Relaxed structures: I4/mmm Sr2ZnN2(001) on Fd-3m Ge(110)

3 cells of Sr2ZnN2(001) on 2 of Ge(110), with [010] along [1-10]; the film is strained by +4.2% and −1.8% in the plane and −0.4% along its normal. The learned potential PET-MAD placed the film on the substrate, for up to three pairs of terminations. DFT then relaxed up to 6 Å on each side of the interface, with the rest of the substrate held and the rest of the film rigid, and the same atoms of each slab alone.

The interface (44 Ge, 4 H, 24 N, 24 Sr and 12 Zn atoms), relaxed in r2SCAN+rVV10:
108
Lattice="4.0008 0 0 0 11.316 0 0 0 61.44" pbc="T T F"
H 0.011 1.942 6.846
H 2.002 5.136 6.842
H 0.011 7.6 6.846
H 2.002 10.794 6.842
Ge 0.004 2.852 8.088
Ge 2.004 4.229 8.087
Ge 0.004 8.509 8.088
Ge 2.004 9.887 8.087
Ge 2.004 0.001 10.059
Ge 0.004 1.418 10.059
Ge 2.004 5.659 10.059
Ge 0.004 7.076 10.059
Ge 0.002 2.829 12.061
Ge 2.003 4.246 12.061
Ge 0.002 8.487 12.061
Ge 2.003 9.904 12.061
Ge 2 0 14.062
Ge 0 1.414 14.062
Ge 2 5.658 14.062
Ge 0 7.073 14.062
Ge 0 2.829 16.062
Ge 2 4.244 16.062
Ge 0 8.487 16.062
Ge 2 9.902 16.062
Ge 2 0 18.063
Ge 0 1.414 18.063
Ge 2 5.658 18.063
Ge 0 7.073 18.063
Ge 0 2.829 20.063
Ge 2 4.244 20.063
Ge 0 8.487 20.063
Ge 2 9.902 20.063
Ge 2 0 22.063
Ge 0 1.414 22.063
Ge 2 5.658 22.063
Ge 0 7.073 22.063
Ge 4 2.813 24.071
Ge 1.999 4.227 24.068
Ge 4 8.51 24.054
Ge 1.999 9.933 24.096
Ge 2 0.004 26.133
Ge 0 1.452 26.142
Ge 1.999 5.644 26.059
Ge 3.999 7.07 26.058
Ge 0.002 3.26 27.783
Ge 3.999 8.764 27.783
Ge 2.003 4.607 28.334
Ge 1.998 10.068 28.297
Sr 2.02 7.022 31.124
Sr 2.015 3.3 31.292
Sr 2.026 10.836 31.344
N 0.023 1.419 31.694
N 0.032 5.187 31.693
N 0.025 8.914 31.667
Zn 0.03 1.424 33.492
Zn 0.03 5.187 33.49
Zn 0.032 8.895 33.468
N 0.037 1.398 35.315
N 0.035 5.171 35.316
N 0.038 8.937 35.298
Sr 2.037 7.053 35.44
Sr 2.038 10.821 35.448
Sr 2.038 3.289 35.456
Sr 0.037 1.397 37.8
Sr 0.037 5.169 37.8
Sr 0.037 8.941 37.8
N 2.038 3.283 37.989
N 2.038 7.055 37.989
N 2.038 10.827 37.989
Zn 2.038 3.283 39.816
Zn 2.038 7.055 39.816
Zn 2.038 10.827 39.816
N 2.038 3.283 41.643
N 2.038 7.055 41.643
N 2.038 10.827 41.643
Sr 0.037 1.397 41.832
Sr 0.037 5.169 41.832
Sr 0.037 8.941 41.832
Sr 2.038 3.283 44.165
Sr 2.038 7.055 44.165
Sr 2.038 10.827 44.165
N 0.037 1.397 44.354
N 0.037 5.169 44.354
N 0.037 8.941 44.354
Zn 0.037 1.397 46.181
Zn 0.037 5.169 46.181
Zn 0.037 8.941 46.181
N 0.037 1.397 48.008
N 0.037 5.169 48.008
N 0.037 8.941 48.008
Sr 2.038 3.283 48.197
Sr 2.038 7.055 48.197
Sr 2.038 10.827 48.197
Sr 0.034 1.397 50.523
Sr 0.034 5.168 50.523
Sr 0.034 8.941 50.523
N 2.038 3.282 50.7
N 2.038 7.054 50.7
N 2.038 10.826 50.7
Zn 2.041 3.285 52.524
Zn 2.041 7.057 52.524
Zn 2.041 10.829 52.524
N 2.042 3.282 54.345
N 2.042 7.054 54.345
N 2.042 10.826 54.345
Sr 0.043 1.399 54.616
Sr 0.043 5.171 54.616
Sr 0.043 8.943 54.616

The strained slab of I4/mmm Sr2ZnN2(001) alone (24 N, 24 Sr and 12 Zn atoms), relaxed in r2SCAN+rVV10:
60
Lattice="4.0008 0 0 0 11.316 0 0 0 38.4" pbc="T T F"
Sr 2.05 3.289 7.627
Sr 2.05 7.061 7.627
Sr 2.05 10.833 7.627
N 0.048 1.403 7.842
N 0.048 5.175 7.842
N 0.048 8.947 7.842
Zn 0.049 1.403 9.665
Zn 0.049 5.175 9.665
Zn 0.049 8.947 9.665
N 0.049 1.402 11.486
N 0.049 5.174 11.486
N 0.049 8.946 11.486
Sr 2.05 3.288 11.68
Sr 2.05 7.06 11.68
Sr 2.05 10.832 11.68
Sr 0.049 1.402 14
Sr 0.049 5.174 14
Sr 0.049 8.946 14
N 2.05 3.288 14.189
N 2.05 7.059 14.189
N 2.05 10.832 14.189
Zn 2.05 3.288 16.016
Zn 2.05 7.06 16.016
Zn 2.05 10.832 16.016
N 2.05 3.288 17.843
N 2.05 7.06 17.843
N 2.05 10.832 17.843
Sr 0.049 1.402 18.032
Sr 0.049 5.174 18.032
Sr 0.049 8.946 18.032
Sr 2.05 3.288 20.365
Sr 2.05 7.06 20.365
Sr 2.05 10.832 20.365
N 0.049 1.401 20.554
N 0.049 5.173 20.554
N 0.049 8.945 20.554
Zn 0.049 1.402 22.381
Zn 0.049 5.174 22.381
Zn 0.049 8.946 22.381
N 0.049 1.402 24.208
N 0.049 5.174 24.208
N 0.049 8.946 24.208
Sr 2.05 3.288 24.397
Sr 2.05 7.06 24.397
Sr 2.05 10.832 24.397
Sr 0.046 1.401 26.723
Sr 0.046 5.173 26.723
Sr 0.046 8.945 26.723
N 2.05 3.287 26.9
N 2.05 7.059 26.9
N 2.05 10.831 26.9
Zn 2.053 3.29 28.724
Zn 2.053 7.062 28.724
Zn 2.053 10.834 28.724
N 2.054 3.287 30.545
N 2.054 7.059 30.545
N 2.054 10.831 30.545
Sr 0.055 1.404 30.816
Sr 0.055 5.176 30.816
Sr 0.055 8.948 30.816
